Relaxed structures: P4/nmm WO3(001) on P2/c GdTaO4(001)

1 cell of WO3(001) on 1 of GdTaO4(001), with [010] along [100]; the film is strained by +3.0% and −3.0% in the plane and +0.4% along its normal. The learned potential PET-MAD placed the film on the substrate, for up to three pairs of terminations. DFT then relaxed up to 6 Å on each side of the interface, with the rest of the substrate held and the rest of the film rigid, and the same atoms of each slab alone.

The interface (7 Gd, 64 O, 7 Ta and 12 W atoms), relaxed in r2SCAN+rVV10:
90
Lattice="5.141 0 0 0 5.4617 0 0 0 56" pbc="T T F"
O 0.25 2.74 7.223
O 3.376 5.14 7.406
Gd 1.882 1.294 8.322
Ta 4.482 3.945 8.27
O 0.667 5.08 9.019
O 3.162 2.975 9.36
O 0.49 2.45 9.826
O 3.096 0.409 10.09
Ta 4.282 1.624 10.914
Gd 1.693 4.163 10.905
O 0.291 0.396 11.713
O 2.929 2.407 12.129
O 0.17 3.023 12.332
O 2.782 5.005 12.755
Gd 1.393 1.283 13.537
Ta 3.963 3.785 13.537
O 0.004 5.005 14.32
O 2.629 3.068 14.815
O 4.988 2.394 14.905
O 2.472 0.457 15.4
Ta 3.654 1.676 16.182
Gd 1.083 4.179 16.182
O 4.835 0.457 16.965
O 2.32 2.394 17.46
O 4.678 3.068 17.549
O 2.163 5.005 18.044
Gd 0.774 1.283 18.827
Ta 3.344 3.785 18.827
O 4.526 5.005 19.61
O 2.007 3.077 20.111
O 4.356 2.396 20.194
O 1.861 0.478 20.689
Ta 3.025 1.703 21.483
Gd 0.468 4.181 21.477
O 4.252 0.477 22.215
O 1.689 2.463 22.772
O 4.089 3.017 22.838
O 1.626 5.131 23.273
Gd 0.131 1.255 24.041
Ta 2.75 3.872 24.117
O 4.042 4.947 24.718
O 3.44 2.118 25.296
O 1.408 3.794 25.544
O 0.126 0.569 26.833
O 2.679 0.061 27.108
W 3.474 1.655 27.083
O 4.644 3.336 27.333
W 0.923 4.419 27.311
O 2.108 2.637 27.587
O 4.002 1.53 29.032
O 1.197 4.544 29.081
W 3.945 1.633 30.785
O 2.677 0.244 30.999
O 0.104 0.308 31
O 0.038 3.042 30.998
O 2.606 2.971 30.998
W 1.359 4.377 31.259
O 3.93 1.642 32.922
O 1.359 4.373 33.011
W 3.929 1.647 34.674
O 2.677 0.244 34.935
O 0.104 0.308 34.936
O 0.038 3.042 34.934
O 2.606 2.971 34.934
W 1.359 4.377 35.195
O 3.93 1.642 36.858
O 1.359 4.373 36.947
W 3.929 1.647 38.61
O 2.677 0.244 38.871
O 0.104 0.308 38.872
O 0.038 3.042 38.87
O 2.606 2.971 38.87
W 1.359 4.377 39.131
O 3.93 1.642 40.794
O 1.359 4.373 40.883
W 3.929 1.647 42.546
O 2.677 0.244 42.807
O 0.104 0.308 42.808
O 0.038 3.042 42.806
O 2.606 2.971 42.806
W 1.359 4.377 43.067
O 3.929 1.64 44.738
O 1.359 4.376 44.82
W 3.936 1.647 46.456
O 0.079 0.338 46.879
O 2.692 0.273 46.878
O 2.625 2.934 46.879
O 0.02 3.007 46.862
W 1.368 4.378 47.146
O 1.354 4.372 48.831

The strained slab of P4/nmm WO3(001) alone (36 O and 12 W atoms), relaxed in r2SCAN+rVV10:
48
Lattice="5.141 0 0 0 5.4617 0 0 0 38.4" pbc="T T F"
O 4.007 1.676 7.296
W 4.011 1.681 8.979
O 0.19 0.302 9.265
O 2.726 0.254 9.262
O 2.681 3.048 9.265
O 0.149 3.098 9.256
W 1.44 4.411 9.679
O 4.01 1.678 11.307
O 1.437 4.408 11.403
W 4.009 1.683 13.05
O 0.183 0.344 13.338
O 2.756 0.28 13.338
O 2.686 3.006 13.336
O 0.117 3.077 13.336
W 1.438 4.413 13.597
O 4.01 1.678 15.26
O 1.439 4.409 15.349
W 4.009 1.682 17.012
O 0.183 0.344 17.274
O 2.756 0.28 17.273
O 2.686 3.006 17.272
O 0.117 3.077 17.272
W 1.438 4.413 17.533
O 4.01 1.678 19.196
O 1.439 4.409 19.285
W 4.009 1.682 20.948
O 0.183 0.344 21.21
O 2.756 0.28 21.21
O 2.686 3.006 21.207
O 0.117 3.077 21.208
W 1.438 4.413 21.469
O 4.01 1.678 23.132
O 1.439 4.409 23.221
W 4.009 1.682 24.884
O 0.183 0.344 25.146
O 2.756 0.28 25.145
O 2.686 3.006 25.143
O 0.117 3.077 25.144
W 1.438 4.413 25.405
O 4.008 1.675 27.076
O 1.439 4.412 27.158
W 4.016 1.683 28.794
O 2.771 0.308 29.216
O 0.159 0.374 29.217
O 0.1 3.043 29.2
O 2.705 2.97 29.217
W 1.448 4.414 29.484
O 1.434 4.408 31.169
